Relaxed point defects in HfC2N4 (Pbcn)

Each is one defect in a periodic cell, named by the atoms that it adds and removes. Nearby atoms may have rearranged, and its site needn't be the most stable one. Unless it was free, the lattice is the bulk crystal's, which may come from another functional.

Ga in place of one Hf atom (C16GaHf7N32, charge -1), loosely relaxed in r2SCAN:
56
Lattice="0 -8.2534 -5.9465 0 8.2534 -5.9465 9.2236 0 -5.9465" pbc="T T T"
N 8.101 -0.596 -15.318
Hf 9.195 -0.883 -13.485
N 7.749 -2.306 -12.926
N 6.034 1.763 -12.806
C 6.745 -2.88 -12.616
C 7.053 1.194 -12.553
N 5.7 -3.474 -12.28
N 8.113 0.604 -12.26
N 3.478 3.454 -11.532
N 1.127 -0.592 -11.443
C 2.381 2.864 -11.266
C 2.18 -1.186 -11.142
N 1.341 2.33 -11.053
N 3.201 -1.773 -10.888
Hf 4.638 -3.229 -10.39
Ga 0 0.977 -10.408
Hf 4.59 5.018 -10.43
N 7.786 2.303 -9.865
N 6.03 6.466 -9.92
N 7.883 -5.927 -9.761
N 6.088 -1.817 -9.832
C 7.05 7.058 -9.67
C 6.845 -5.385 -9.554
C 6.771 2.877 -9.593
C 7.096 -1.24 -9.547
N 5.75 -4.791 -9.291
N 5.716 3.472 -9.292
N 8.146 -0.64 -9.235
N 3.5 -3.514 -8.551
N 1.05 0.69 -8.631
N 3.523 4.772 -8.538
C 2.447 -2.905 -8.27
C 2.106 1.272 -8.334
C 2.481 5.368 -8.198
N 3.203 -6.494 -8.024
N 1.436 -2.313 -8.025
N 3.136 1.83 -8.049
N 1.479 5.944 -7.883
Hf 4.619 -5.056 -7.437
Hf 4.614 3.171 -7.428
N 7.793 -2.314 -6.839
N 6.085 1.832 -6.81
C 6.782 -2.906 -6.596
C 7.115 1.271 -6.531
N 5.728 -3.515 -6.318
N 8.172 0.689 -6.238
N 1.087 -0.636 -5.634
N 3.501 3.484 -5.575
C 2.132 -1.243 -5.322
C 2.45 2.886 -5.27
N 3.136 -1.829 -5.04
N 1.438 2.307 -4.995
Hf 0.001 0.879 -4.46
N 1.118 0.601 -2.604
C 2.181 1.19 -2.32
Hf 0.028 -0.884 -1.381

Ga in place of one Hf atom (C16GaHf7N32, charge +1), loosely relaxed in r2SCAN:
56
Lattice="0 -8.2534 -5.9465 0 8.2534 -5.9465 9.2236 0 -5.9465" pbc="T T T"
C 6.616 -0.726 -15.453
N 7.612 1.427 -15.443
N 7.557 0.034 -15.007
Hf 9.209 -0.811 -13.461
N 7.728 -2.258 -13.137
C 6.76 -2.864 -12.757
N 6.015 1.825 -12.671
C 7.039 1.246 -12.45
N 5.755 -3.492 -12.362
N 8.109 0.648 -12.214
N 1.274 -0.53 -11.513
N 3.454 3.537 -11.537
C 2.315 -1.157 -11.227
N 3.314 -1.786 -11.001
Ga 0.329 1.027 -10.645
Hf 4.659 -3.25 -10.477
Hf 4.556 5.036 -10.397
N 6.225 -2.058 -9.811
N 7.821 2.333 -9.824
N 5.821 6.715 -9.822
C 6.818 2.938 -9.588
C 7.179 -1.383 -9.544
C 6.645 -6.01 -9.42
N 5.827 -5.118 -9.363
N 5.765 3.558 -9.307
N 8.174 -0.692 -9.24
N 1.017 0.673 -8.773
N 3.566 -3.502 -8.601
N 3.507 4.707 -8.533
C 2.097 1.235 -8.44
C 2.516 -2.849 -8.333
C 2.466 5.299 -8.177
N 1.52 -2.222 -8.101
N 3.124 1.771 -8.126
N 3.205 -6.461 -7.948
N 1.467 5.871 -7.85
Hf 4.652 3.114 -7.474
Hf 4.591 -5.039 -7.361
N 7.788 -2.265 -6.768
N 6.191 1.808 -6.836
C 6.772 -2.855 -6.538
C 7.226 1.28 -6.527
N 5.709 -3.459 -6.278
N 8.294 0.702 -6.216
N 1.056 -0.638 -5.68
N 3.586 3.414 -5.603
C 2.322 -5.204 -5.341
C 2.097 -1.249 -5.343
C 2.524 2.831 -5.279
N 1.226 -5.618 -5.129
N 3.089 -1.824 -5.011
N 1.511 2.272 -4.982
Hf 0.014 0.9 -4.43
N 1.166 0.585 -2.6
C 2.204 1.197 -2.288
Hf 0.053 -0.93 -1.42
